Relaxed point defects in SnGe2Si7 (I-4m2)

Each is one defect in a periodic cell, named by the atoms that it adds and removes. Nearby atoms may have rearranged, and its site needn't be the most stable one. Unless it was free, the lattice is the bulk crystal's, which may come from another functional.

One interstitial Ge atom (Ge19Si63Sn9, charge -1, atomic moments summing to 0.4 μB), loosely relaxed in r2SCAN:
91
Lattice="11.8442 0 0 0 11.8442 0 5.9221 5.9221 14.043" pbc="T T T"
Sn 3.942 7.891 0.005
Sn 7.887 7.895 0.004
Sn 3.923 0.043 0.066
Sn 7.911 0.047 0.06
Sn 3.908 3.887 0.065
Sn 7.909 3.893 0.059
Ge 1.413 1.995 0.835
Ge 10.454 1.988 0.838
Ge 3.953 5.913 1.666
Ge 7.894 5.918 1.665
Ge 11.851 5.942 1.693
Ge 3.957 9.866 1.673
Ge 7.898 9.868 1.67
Ge 11.851 9.857 1.707
Ge 4.121 1.966 1.822
Ge 7.772 1.971 1.819
Si 1.99 5.933 3.042
Si 5.925 5.916 3.049
Si 9.862 5.932 3.036
Si 9.862 9.855 3.046
Si 2.08 1.972 3.103
Si 9.812 1.97 3.104
Si 1.993 9.857 3.05
Si 5.928 9.863 3.055
Si 5.944 1.964 3.261
Si 1.99 3.967 4.37
Si 9.87 3.967 4.369
Si 1.98 7.893 4.383
Si 5.924 7.89 4.383
Si 9.867 7.891 4.38
Si 1.986 11.824 4.377
Si 9.873 11.821 4.379
Si 5.927 3.989 4.452
Si 5.929 11.79 4.459
Si 3.931 3.977 5.734
Si 7.918 3.976 5.735
Si 11.847 3.972 5.681
Si 3.947 7.893 5.722
Si 7.897 7.893 5.721
Si 11.844 7.893 5.705
Si 3.933 11.813 5.737
Si 7.916 11.814 5.741
Si 11.847 11.819 5.691
Si 11.845 5.928 7.039
Si 11.845 9.86 7.043
Si 3.928 13.819 7.018
Si 7.908 13.82 7.023
Si 11.838 13.822 6.969
Si 3.936 5.934 7.069
Si 7.907 5.936 7.069
Si 3.937 9.853 7.072
Si 7.907 9.852 7.073
Si 5.915 13.819 8.321
Si 9.9 13.821 8.325
Si 13.778 13.82 8.322
Si 5.921 5.929 8.385
Si 9.883 5.935 8.389
Si 13.804 5.935 8.389
Si 5.922 9.862 8.388
Si 9.883 9.858 8.39
Si 13.804 9.857 8.391
Si 5.923 7.897 9.726
Si 9.88 7.898 9.738
Si 13.806 7.897 9.74
Si 5.914 11.869 9.663
Si 9.894 11.867 9.668
Si 13.782 11.867 9.667
Si 5.913 15.773 9.67
Si 9.889 15.777 9.673
Si 13.784 15.775 9.67
Si 7.907 11.892 10.947
Si 15.76 11.889 10.95
Si 7.892 7.898 11.048
Si 15.786 7.895 11.046
Si 11.836 11.838 11.036
Si 7.905 15.763 10.961
Si 11.835 15.804 11.037
Si 15.759 15.758 10.959
Si 11.841 7.9 11.077
Ge 15.753 5.857 12.347
Ge 7.925 9.945 12.33
Ge 15.741 9.94 12.328
Ge 7.922 5.863 12.355
Ge 11.837 5.924 12.442
Ge 11.83 9.874 12.447
Ge 7.897 13.823 12.37
Ge 11.835 13.822 12.388
Ge 15.774 13.821 12.37
Sn 5.912 10.006 13.966
Sn 17.76 13.826 14.035
Sn 5.917 17.656 14

One interstitial Si atom (Ge18Si64Sn9, charge -2), loosely relaxed in r2SCAN:
91
Lattice="11.8442 0 0 0 11.8442 0 5.9221 5.9221 14.043" pbc="T T T"
Sn 7.896 3.912 0.032
Sn 7.849 11.832 0.004
Sn 3.904 3.91 0.053
Ge 0.988 2.284 0.231
Ge 11.834 9.815 1.629
Ge 3.939 9.858 1.648
Ge 3.904 1.934 1.721
Ge 7.897 1.939 1.701
Ge 3.918 5.929 1.652
Ge 7.881 5.917 1.654
Ge 7.883 9.843 1.653
Ge 11.808 5.014 2.154
Si 11.83 2.592 2.315
Si 5.898 5.919 3.024
Si 1.968 9.845 3.022
Si 9.859 9.835 3.022
Si 5.911 9.856 3.027
Si 5.932 1.951 3.079
Si 2.006 5.843 3.103
Si 9.787 5.858 3.111
Si 2.005 1.961 3.239
Si 9.794 1.962 3.177
Si 1.96 7.872 4.34
Si 5.922 3.947 4.38
Si 5.915 7.887 4.362
Si 9.848 7.873 4.358
Si 1.998 11.768 4.409
Si 5.939 11.819 4.383
Si 9.856 11.784 4.386
Si 2.081 3.947 4.513
Si 9.764 3.938 4.489
Si 11.845 3.96 5.681
Si 3.936 7.886 5.689
Si 7.885 7.888 5.707
Si 11.832 7.886 5.669
Si 3.965 11.804 5.72
Si 7.895 11.805 5.726
Si 11.844 11.81 5.686
Si 4.024 3.963 5.794
Si 7.824 3.952 5.785
Si 11.845 5.933 7.014
Si 11.832 9.842 7.022
Si 3.957 13.793 7.037
Si 7.867 13.793 7.046
Si 11.855 13.815 6.95
Si 3.972 5.948 7.071
Si 7.872 5.939 7.07
Si 3.948 9.843 7.052
Si 7.881 9.842 7.06
Si 9.905 13.832 8.28
Si 13.787 13.828 8.309
Si 13.81 5.945 8.352
Si 5.918 5.959 8.412
Si 9.881 5.952 8.35
Si 5.913 9.855 8.394
Si 9.868 9.855 8.364
Si 13.797 9.859 8.357
Si 5.898 13.79 8.375
Si 9.904 11.884 9.611
Si 13.771 11.868 9.639
Si 9.906 15.789 9.612
Si 9.862 7.904 9.725
Si 13.807 7.902 9.706
Si 5.899 11.839 9.705
Si 5.913 15.787 9.667
Si 13.79 15.797 9.652
Si 5.931 7.915 9.755
Si 7.949 11.932 10.9
Si 7.945 15.771 10.887
Si 11.84 7.902 11.045
Si 15.782 7.888 11.036
Si 11.829 11.846 11.006
Si 15.717 11.87 10.965
Si 11.829 15.8 11.004
Si 15.756 15.79 10.965
Si 7.892 7.887 11.09
Ge 7.814 5.798 12.323
Ge 15.72 9.896 12.337
Ge 8.004 9.993 12.278
Ge 15.798 13.848 12.333
Ge 7.878 13.875 12.298
Ge 11.775 5.924 12.408
Ge 15.722 5.888 12.351
Ge 11.82 9.875 12.418
Ge 11.828 13.818 12.374
Sn 5.905 10.772 13.611
Sn 9.756 5.922 14.035
Sn 17.674 5.907 13.999
Sn 5.935 13.655 13.998
Sn 9.827 13.821 14.004
Sn 13.827 13.807 14.01

One interstitial Si atom (Ge18Si64Sn9, charge +1, atomic moments summing to 0.4 μB), loosely relaxed in r2SCAN:
91
Lattice="11.8442 0 0 0 11.8442 0 5.9221 5.9221 14.043" pbc="T T T"
Sn 7.853 3.954 0.024
Sn 3.984 4.05 0.047
Sn 3.929 7.921 0.007
Sn 7.874 7.897 0.018
Sn 11.814 7.909 0.001
Sn 3.973 11.821 0.024
Sn 7.871 11.831 0.027
Sn 11.76 11.825 0.041
Ge 1.972 2.122 0.108
Sn 11.703 4.007 0.061
Ge 7.908 1.97 1.668
Si 11.751 1.979 1.719
Ge 7.88 5.928 1.679
Ge 3.936 5.989 1.722
Ge 11.819 5.973 1.709
Ge 3.935 9.867 1.706
Ge 7.882 9.86 1.685
Ge 11.821 9.852 1.701
Ge 4.066 1.994 1.761
Si 1.935 1.976 3.022
Si 6.02 1.952 3.135
Si 9.833 1.954 3.087
Si 1.952 5.928 3.056
Si 5.923 5.928 3.064
Si 9.839 5.925 3.061
Si 1.954 9.861 3.054
Si 5.919 9.856 3.061
Si 9.846 9.855 3.062
Si 9.849 3.948 4.382
Si 1.954 3.951 4.361
Si 5.927 3.956 4.394
Si 1.954 7.895 4.387
Si 5.917 7.892 4.398
Si 9.843 7.89 4.395
Si 1.956 11.831 4.371
Si 5.93 11.808 4.412
Si 9.847 11.818 4.398
Si 3.928 3.938 5.686
Si 11.827 3.948 5.697
Si 7.888 3.954 5.728
Si 3.93 7.889 5.71
Si 7.88 7.892 5.739
Si 11.822 7.891 5.714
Si 3.931 11.828 5.699
Si 7.891 11.82 5.746
Si 11.827 11.83 5.707
Si 3.916 5.91 7.026
Si 11.821 5.917 7.038
Si 3.924 9.861 7.041
Si 11.822 9.862 7.045
Si 3.914 13.807 7.008
Si 7.875 13.815 7.04
Si 11.829 13.815 7.013
Si 7.878 5.918 7.062
Si 7.879 9.857 7.075
Si 5.879 13.813 8.336
Si 9.861 13.818 8.346
Si 13.793 13.821 8.347
Si 5.886 5.905 8.363
Si 9.853 5.914 8.381
Si 13.791 5.919 8.365
Si 5.895 9.863 8.384
Si 9.853 9.862 8.39
Si 13.795 9.87 8.371
Si 5.883 7.877 9.698
Si 9.85 7.884 9.713
Si 13.79 7.894 9.696
Si 5.877 11.853 9.683
Si 9.861 11.855 9.686
Si 13.791 11.854 9.686
Si 5.879 15.769 9.673
Si 9.855 15.774 9.687
Si 13.791 15.788 9.691
Si 7.857 7.886 11.024
Si 11.817 7.889 11.028
Si 15.758 7.887 11.021
Si 7.866 11.917 10.968
Si 11.823 11.86 11.021
Si 15.756 11.859 11.016
Si 7.859 15.729 10.958
Si 11.82 15.782 11.023
Si 15.763 15.783 11.017
Ge 7.829 9.947 12.335
Ge 7.857 5.843 12.375
Ge 11.841 5.915 12.382
Ge 15.744 5.914 12.379
Ge 11.824 9.875 12.371
Ge 15.721 9.872 12.361
Ge 7.872 13.825 12.399
Ge 11.826 13.82 12.4
Ge 15.758 13.82 12.394

One interstitial Si atom (Ge18Si64Sn9, charge -1, atomic moments summing to 0.4 μB), loosely relaxed in r2SCAN:
91
Lattice="11.8442 0 0 0 11.8442 0 5.9221 5.9221 14.043" pbc="T T T"
Sn 3.932 3.929 0.04
Sn 7.905 3.929 0.036
Sn 7.854 11.837 0.006
Ge 1.006 2.197 0.291
Ge 11.832 9.687 1.636
Ge 7.879 9.845 1.646
Ge 3.942 9.859 1.634
Ge 3.892 1.947 1.705
Ge 7.883 1.95 1.695
Ge 3.919 5.924 1.662
Ge 7.883 5.919 1.665
Ge 11.805 5.025 2.213
Si 11.791 2.618 2.32
Si 5.9 5.92 3.031
Si 1.976 9.811 3.009
Si 9.85 9.81 3.015
Si 5.908 9.856 3.02
Si 5.912 1.955 3.068
Si 2.017 5.836 3.125
Si 9.772 5.852 3.139
Si 1.987 1.963 3.22
Si 9.766 1.969 3.187
Si 5.918 3.945 4.383
Si 1.971 7.862 4.355
Si 5.911 7.89 4.361
Si 9.841 7.87 4.371
Si 1.98 11.763 4.382
Si 5.924 11.817 4.373
Si 9.861 11.779 4.373
Si 2.076 3.938 4.521
Si 9.754 3.934 4.514
Si 11.843 3.963 5.699
Si 3.941 7.884 5.699
Si 7.875 7.889 5.711
Si 11.834 7.892 5.666
Si 3.951 11.8 5.708
Si 7.888 11.801 5.71
Si 11.843 11.804 5.684
Si 4.021 3.954 5.801
Si 7.814 3.951 5.8
Si 11.845 5.949 7.015
Si 11.832 9.838 7.022
Si 3.954 13.783 7.037
Si 7.87 13.783 7.044
Si 11.855 13.808 6.958
Si 3.969 5.946 7.075
Si 7.868 5.944 7.075
Si 3.947 9.844 7.05
Si 7.879 9.848 7.057
Si 9.881 5.959 8.349
Si 9.904 13.822 8.283
Si 13.79 13.827 8.314
Si 5.918 5.963 8.413
Si 13.808 5.96 8.356
Si 5.911 9.862 8.391
Si 9.869 9.853 8.36
Si 13.799 9.857 8.357
Si 5.901 13.786 8.372
Si 9.91 11.871 9.612
Si 13.769 11.861 9.635
Si 9.919 15.792 9.597
Si 13.783 15.81 9.639
Si 9.859 7.908 9.73
Si 13.821 7.913 9.728
Si 5.905 11.842 9.707
Si 5.913 15.789 9.661
Si 5.925 7.922 9.751
Si 7.958 11.91 10.9
Si 7.959 15.787 10.863
Si 15.745 15.833 10.944
Si 11.84 7.899 11.045
Si 11.832 11.84 11.008
Si 15.715 11.879 10.954
Si 11.834 15.796 11.003
Si 7.879 7.904 11.085
Si 15.804 7.926 11.07
Ge 7.84 5.807 12.303
Ge 7.966 9.99 12.324
Ge 7.94 13.882 12.254
Ge 15.727 13.881 12.28
Ge 11.787 5.918 12.402
Ge 15.739 5.91 12.369
Ge 11.841 9.871 12.414
Ge 15.758 9.946 12.377
Ge 11.827 13.813 12.374
Sn 5.923 10.862 13.685
Sn 5.92 13.703 13.818
Sn 9.773 5.926 14.029
Sn 9.835 13.809 14.013
Sn 13.817 13.804 14.018
Sn 17.718 17.631 13.997

Ge in place of one Sn atom (Ge19Si63Sn8, charge -2), loosely relaxed in r2SCAN:
90
Lattice="11.8442 0 0 0 11.8442 0 5.9221 5.9221 14.043" pbc="T T T"
Sn 3.941 3.938 0.004
Sn 7.902 3.942 0.008
Sn 3.943 7.908 0.005
Sn 7.898 7.91 0.014
Ge 10.834 11.818 0.713
Ge 3.954 1.931 1.633
Ge 11.857 5.916 1.64
Ge 3.962 9.914 1.635
Ge 11.882 1.93 1.654
Ge 7.908 1.957 1.656
Ge 3.958 5.922 1.655
Ge 7.914 5.924 1.661
Ge 7.917 9.899 1.658
Ge 11.907 9.896 1.663
Si 2.003 1.971 3.025
Si 5.927 1.97 3.008
Si 9.899 1.993 3.018
Si 1.982 5.916 3.027
Si 5.932 5.921 3.027
Si 9.888 5.921 3.036
Si 2.019 9.861 3.041
Si 5.931 9.869 3.011
Si 9.907 9.851 3.023
Si 5.933 11.842 4.348
Si 9.9 11.843 4.328
Si 1.979 3.94 4.356
Si 5.918 3.942 4.352
Si 9.87 3.953 4.367
Si 1.982 7.888 4.365
Si 5.918 7.898 4.355
Si 9.868 7.887 4.371
Si 1.996 11.842 4.362
Si 3.947 3.95 5.698
Si 7.893 3.955 5.691
Si 11.851 3.951 5.694
Si 3.95 7.885 5.699
Si 7.892 7.886 5.694
Si 11.848 7.888 5.696
Si 3.96 11.843 5.696
Si 7.92 11.844 5.665
Si 11.859 11.844 5.69
Si 3.953 5.92 7.041
Si 7.886 5.92 7.035
Si 11.857 5.921 7.032
Si 3.951 9.867 7.027
Si 7.904 9.878 7.007
Si 11.853 9.87 7.024
Si 3.951 13.818 7.032
Si 7.905 13.813 7.008
Si 11.853 13.822 7.029
Si 5.934 9.877 8.346
Si 9.874 9.87 8.348
Si 5.933 13.816 8.35
Si 5.922 5.921 8.377
Si 9.878 5.925 8.356
Si 13.827 5.923 8.38
Si 13.823 9.86 8.375
Si 9.872 13.828 8.354
Si 13.824 13.831 8.382
Si 5.947 7.917 9.679
Si 9.864 7.904 9.687
Si 13.834 7.883 9.727
Si 5.932 11.847 9.689
Si 9.878 11.849 9.678
Si 13.831 11.845 9.704
Si 5.941 15.777 9.689
Si 9.86 15.796 9.696
Si 13.833 15.809 9.73
Si 7.898 7.836 11.028
Si 11.826 7.885 11.02
Si 15.828 7.885 11.021
Si 11.848 11.846 11.023
Si 15.807 11.846 11.038
Si 7.91 11.853 11.016
Si 11.823 15.807 11.022
Si 15.822 15.805 11.032
Si 7.887 15.874 11.039
Ge 11.663 5.923 12.412
Ge 15.895 5.926 12.439
Ge 7.908 9.855 12.352
Ge 11.843 9.866 12.389
Ge 15.804 9.859 12.394
Ge 7.907 13.85 12.357
Ge 11.845 13.823 12.39
Ge 15.801 13.827 12.402
Ge 7.341 5.943 12.489
Sn 9.558 5.923 13.964
Sn 13.734 5.927 13.996
Sn 5.953 9.828 14.036
Sn 5.953 13.85 14.041

One interstitial Si atom (Ge36Si127Sn18, charge +2), relaxed in r2SCAN:
181
Lattice="-11.8442 -11.8442 0 -1.974 -9.8701 14.043 -15.7922 7.8961 0" pbc="T T T"
Sn -15.817 -7.886 0.005
Sn -11.951 -7.824 0.026
Sn -7.809 -7.801 0.013
Sn -23.6 -4.042 0.006
Sn -19.726 -3.967 0.02
Sn -15.799 -3.942 0.007
Sn -3.947 -3.942 0.006
Ge -25.656 -1.978 0.01
Sn -0.104 -0.074 0.031
Sn -19.723 0.009 0.015
Sn -15.791 0.001 0.003
Sn -11.843 -0.003 0
Sn -7.903 0.002 0.005
Sn -3.977 0 0.008
Sn -7.896 3.936 0.007
Ge -15.8 -9.864 1.65
Si -11.923 -9.868 1.665
Ge -23.673 -5.976 1.7
Ge -19.735 -5.942 1.666
Ge -15.795 -5.914 1.66
Ge -11.855 -5.869 1.695
Ge -7.885 -5.865 1.704
Ge -23.576 -1.976 1.7
Ge -19.705 -1.976 1.653
Ge -15.778 -1.97 1.659
Ge -11.838 -1.97 1.662
Ge -7.892 -1.966 1.665
Ge -3.948 -1.973 1.661
Ge -19.735 1.984 1.662
Ge -15.789 1.971 1.659
Ge -11.841 1.963 1.664
Ge -7.895 1.969 1.661
Ge -15.796 5.87 1.699
Si -17.766 -9.87 3.029
Si -9.895 -9.87 3.001
Si -25.656 -5.933 3.046
Si -17.762 -5.924 3.036
Si -13.835 -5.91 3.048
Si -9.871 -5.908 3.045
Si -17.742 -1.972 3.034
Si -13.81 -1.97 3.032
Si -9.866 -1.97 3.031
Si -5.917 -1.971 3.035
Si -1.988 -1.983 3.047
Si -17.76 1.975 3.031
Si -13.816 1.973 3.029
Si -9.867 1.972 3.031
Si -13.848 -9.87 3.056
Si -21.691 -5.931 3.054
Si -5.898 -5.913 3.051
Si -21.611 -1.973 3.103
Si -9.874 -11.848 4.348
Si -9.872 -7.891 4.344
Si -13.82 -11.852 4.367
Si -17.767 -11.84 4.355
Si -25.662 -7.909 4.365
Si -21.709 -7.909 4.368
Si -17.765 -7.899 4.355
Si -13.819 -7.887 4.366
Si -5.908 -7.88 4.382
Si -21.698 -3.961 4.382
Si -1.976 -3.956 4.367
Si -17.76 -3.947 4.356
Si -13.821 -3.936 4.367
Si -9.87 -3.933 4.369
Si -5.916 -3.94 4.368
Si -17.759 0.003 4.356
Si -13.816 0.002 4.358
Si -9.867 0.002 4.358
Si -19.738 -11.846 5.693
Si -15.797 -11.838 5.694
Si -11.842 -11.839 5.695
Si -27.636 -7.9 5.698
Si -23.687 -7.897 5.697
Si -19.734 -7.903 5.696
Si -15.795 -7.899 5.695
Si -11.84 -7.9 5.691
Si -7.897 -7.901 5.688
Si -19.718 -3.952 5.709
Si -23.686 -3.939 5.687
Si -15.793 -3.944 5.699
Si -11.847 -3.944 5.701
Si -7.892 -3.948 5.697
Si -3.944 -3.946 5.704
Si -19.721 0.004 5.706
Si -15.788 0.001 5.695
Si -11.842 0.002 5.692
Si -15.795 -13.812 7.021
Si -11.843 -13.819 7.019
Si -23.687 -9.874 7.026
Si -19.736 -9.874 7.022
Si -15.792 -9.869 7.027
Si -11.841 -9.869 7.026
Si -7.897 -9.869 7.021
Si -23.684 -5.917 7.012
Si -19.736 -5.933 7.024
Si -15.79 -5.922 7.019
Si -11.835 -5.924 7.018
Si -7.898 -5.924 7.02
Si -3.946 -5.923 7.03
Si -19.739 -1.972 7.029
Si -15.794 -1.97 7.027
Si -11.846 -1.967 7.028
Si -7.896 -1.974 7.023
Si -15.792 1.971 7.028
Si -13.822 -13.801 8.347
Si -9.864 -13.804 8.345
Si -17.764 -5.943 8.349
Si -13.812 -5.939 8.346
Si -17.768 -13.816 8.357
Si -25.664 -9.87 8.36
Si -21.711 -9.871 8.355
Si -17.766 -9.874 8.36
Si -13.816 -9.871 8.359
Si -9.867 -9.869 8.359
Si -5.923 -9.871 8.356
Si -21.712 -5.92 8.351
Si -9.866 -5.928 8.356
Si -5.924 -5.928 8.357
Si -1.968 -5.923 8.366
Si -17.761 -1.975 8.364
Si -13.823 -1.974 8.362
Si -9.87 -1.974 8.357
Si -17.777 -15.792 9.68
Si -13.835 -15.775 9.665
Si -25.663 -11.843 9.701
Si -21.705 -11.844 9.683
Si -17.769 -11.845 9.69
Si -13.818 -11.84 9.692
Si -9.868 -11.84 9.689
Si -25.646 -7.883 9.664
Si -21.711 -7.894 9.679
Si -17.765 -7.903 9.692
Si -13.816 -7.9 9.691
Si -9.871 -7.897 9.689
Si -5.938 -7.899 9.685
Si -17.781 -3.963 9.668
Si -13.802 -3.961 9.667
Si -9.863 -3.951 9.679
Si -21.72 -3.949 9.682
Si -17.772 -0.001 9.701
Si -11.845 -15.69 10.95
Si -19.742 -15.791 11.02
Si -15.8 -15.777 11.005
Si -27.641 -11.841 11.05
Si -23.682 -11.842 11.008
Si -19.74 -11.845 11.024
Si -15.794 -11.845 11.017
Si -11.842 -11.824 11.017
Si -7.895 -11.843 11.02
Si -23.683 -7.879 11.007
Si -19.741 -7.899 11.016
Si -15.79 -7.918 11.019
Si -11.842 -7.894 11.02
Si -7.902 -7.897 11.025
Si -3.959 -7.898 11.007
Si -19.744 -3.964 11.009
Si -15.794 -4.048 10.954
Si -11.836 -3.962 11.006
Ge -15.844 -17.763 12.348
Ge -11.859 -17.641 12.369
Ge -23.64 -13.823 12.35
Ge -19.741 -13.819 12.385
Ge -15.81 -13.815 12.379
Ge -11.846 -13.785 12.395
Ge -7.889 -13.815 12.384
Ge -23.644 -9.863 12.352
Ge -19.737 -9.871 12.383
Ge -15.792 -9.881 12.389
Ge -11.845 -9.861 12.387
Ge -7.911 -9.871 12.383
Ge -4 -9.875 12.356
Ge -15.79 -5.957 12.395
Ge -19.75 -5.927 12.38
Ge -11.835 -5.923 12.382
Ge -7.908 -5.921 12.38
Ge -15.807 -2.096 12.368
Sn -13.837 -13.801 14.032
Sn -9.861 -13.797 14.04
Sn -17.777 -5.938 14.035
Sn -13.804 -5.945 14.04

One interstitial Ge atom (Ge37Si126Sn18, charge +2), relaxed in r2SCAN:
181
Lattice="-11.8442 -11.8442 0 -1.974 -9.8701 14.043 -15.7922 7.8961 0" pbc="T T T"
Sn -11.757 -11.752 0.008
Sn -19.742 -7.893 0.001
Sn -19.734 -3.953 0.001
Sn -15.791 -3.951 -0.001
Sn -7.913 -3.955 0.005
Sn -4.04 -4.04 0.003
Sn -23.672 -3.943 0.005
Sn -11.849 -3.946 0
Sn -23.686 -0.001 0.001
Sn -11.845 -0.003 0.003
Sn -7.909 0.009 0.004
Sn -4.04 0.093 0
Sn -15.702 3.853 0.004
Sn -11.833 3.941 0.009
Ge -23.652 -5.921 1.649
Ge -7.925 -1.974 1.645
Ge -15.799 -9.818 1.693
Ge -11.839 -9.82 1.701
Ge -19.726 -5.924 1.656
Ge -15.788 -5.917 1.661
Ge -11.842 -5.915 1.66
Ge -7.896 -5.928 1.657
Ge -23.686 -1.972 1.659
Ge -19.74 -1.982 1.657
Ge -15.795 -1.983 1.659
Ge -11.855 -1.975 1.654
Ge -4.058 -1.972 1.685
Ge -19.743 1.922 1.695
Ge -15.781 1.921 1.698
Ge -11.839 1.967 1.659
Ge -7.898 1.981 1.656
Ge -15.678 5.918 1.687
Si -17.783 -9.863 3.042
Si -13.82 -9.861 3.044
Si -9.85 -9.863 3.046
Si -21.691 -5.922 3.031
Si -17.76 -5.921 3.03
Si -13.815 -5.92 3.027
Si -9.867 -5.921 3.029
Si -5.936 -5.93 3.042
Si -21.712 -1.975 3.028
Si -17.767 -1.976 3.025
Si -13.822 -1.976 3.027
Si -9.887 -1.974 3.026
Si -1.968 -1.975 3.014
Si -17.762 1.965 3.043
Si -13.795 1.966 3.048
Si -9.868 1.974 3.03
Si -25.562 -5.922 3.093
Si -6.016 -1.975 3.094
Si -13.816 -11.84 4.346
Si -1.974 -3.954 4.348
Si -17.778 -11.828 4.374
Si -9.856 -11.83 4.377
Si -25.646 -7.908 4.376
Si -21.71 -7.895 4.354
Si -17.769 -7.889 4.363
Si -13.819 -7.884 4.364
Si -9.865 -7.889 4.364
Si -5.925 -7.903 4.362
Si -5.934 -3.965 4.375
Si -21.707 -3.948 4.354
Si -17.766 -3.947 4.354
Si -13.819 -3.947 4.353
Si -9.873 -3.946 4.351
Si -17.767 -0.012 4.361
Si -13.816 -0.011 4.363
Si -9.871 -0.001 4.351
Si -15.789 -11.851 5.686
Si -19.752 -11.842 5.7
Si -11.842 -11.847 5.688
Si -27.631 -7.891 5.686
Si -23.669 -7.899 5.706
Si -19.742 -7.893 5.696
Si -15.795 -7.894 5.695
Si -11.842 -7.895 5.692
Si -7.893 -7.896 5.701
Si -23.67 -3.945 5.702
Si -19.736 -3.947 5.693
Si -15.792 -3.948 5.689
Si -11.845 -3.949 5.688
Si -7.909 -3.949 5.699
Si -3.947 -3.944 5.689
Si -19.74 -0.002 5.693
Si -15.792 -0.003 5.693
Si -11.84 -0.008 5.691
Si -15.791 -13.819 7.02
Si -11.847 -13.819 7.016
Si -23.686 -9.882 7.018
Si -19.743 -9.867 7.02
Si -15.783 -9.874 7.012
Si -11.845 -9.87 7.016
Si -7.893 -9.872 7.029
Si -23.687 -5.92 7.027
Si -19.742 -5.919 7.023
Si -15.794 -5.917 7.024
Si -11.847 -5.92 7.017
Si -7.906 -5.922 7.024
Si -3.947 -5.922 7.015
Si -19.74 -1.975 7.023
Si -15.793 -1.979 7.023
Si -11.841 -1.979 7.021
Si -7.897 -1.974 7.025
Si -15.788 1.976 7.009
Si -25.661 -9.871 8.346
Si -21.717 -9.89 8.348
Si -17.76 -9.887 8.34
Si -5.928 -5.905 8.342
Si -1.968 -5.908 8.341
Si -17.764 -13.82 8.355
Si -13.817 -13.817 8.355
Si -9.873 -13.82 8.352
Si -13.814 -9.877 8.352
Si -9.873 -9.873 8.354
Si -5.914 -9.871 8.363
Si -21.709 -5.922 8.361
Si -17.771 -5.922 8.357
Si -13.818 -5.924 8.354
Si -9.878 -5.921 8.356
Si -17.769 -1.975 8.357
Si -13.816 -1.975 8.353
Si -9.871 -1.979 8.359
Si -17.768 -15.79 9.688
Si -13.819 -15.789 9.686
Si -21.715 -11.852 9.689
Si -25.658 -11.843 9.678
Si -17.764 -11.847 9.685
Si -13.818 -11.845 9.686
Si -9.884 -11.846 9.68
Si -25.671 -7.899 9.676
Si -21.733 -7.911 9.663
Si -17.748 -7.91 9.66
Si -13.813 -7.901 9.677
Si -9.883 -7.895 9.678
Si -5.942 -7.879 9.66
Si -9.874 -3.95 9.689
Si -21.72 -3.949 9.698
Si -17.764 -3.947 9.696
Si -13.811 -3.949 9.68
Si -17.749 0.014 9.659
Si -19.741 -7.999 10.941
Si -3.949 -7.79 10.939
Si -19.743 -15.795 11.016
Si -15.793 -15.77 11.016
Si -11.846 -15.792 11.016
Si -19.738 -11.866 11.015
Si -27.631 -11.824 11.004
Si -23.689 -11.845 11.017
Si -15.791 -11.839 11.015
Si -11.848 -11.845 11.021
Si -7.907 -11.844 11.003
Si -23.696 -7.913 11.003
Si -15.785 -7.911 11.003
Si -11.847 -7.899 11.018
Si -7.906 -7.878 11
Si -19.74 -3.948 11.039
Si -15.785 -3.944 11.005
Si -11.845 -3.949 11.022
Ge -7.944 -13.824 12.344
Ge -7.943 -9.862 12.34
Ge -3.948 -9.741 12.349
Ge -15.747 -5.926 12.344
Ge -15.751 -1.965 12.348
Ge -11.841 -17.763 12.384
Ge -15.794 -17.734 12.392
Ge -23.68 -13.819 12.382
Ge -19.738 -13.83 12.384
Ge -15.794 -13.804 12.383
Ge -11.853 -13.821 12.379
Ge -23.692 -9.872 12.381
Ge -19.736 -9.903 12.389
Ge -15.787 -9.869 12.381
Ge -11.852 -9.871 12.381
Ge -19.74 -6.052 12.352
Ge -11.843 -5.925 12.381
Ge -7.906 -5.921 12.38
Sn -13.815 -17.751 14.041
Sn -17.777 -17.749 14.036
Sn -21.716 -9.888 14.036
Sn -17.758 -9.888 14.039
Ge -19.742 -3.948 14.011
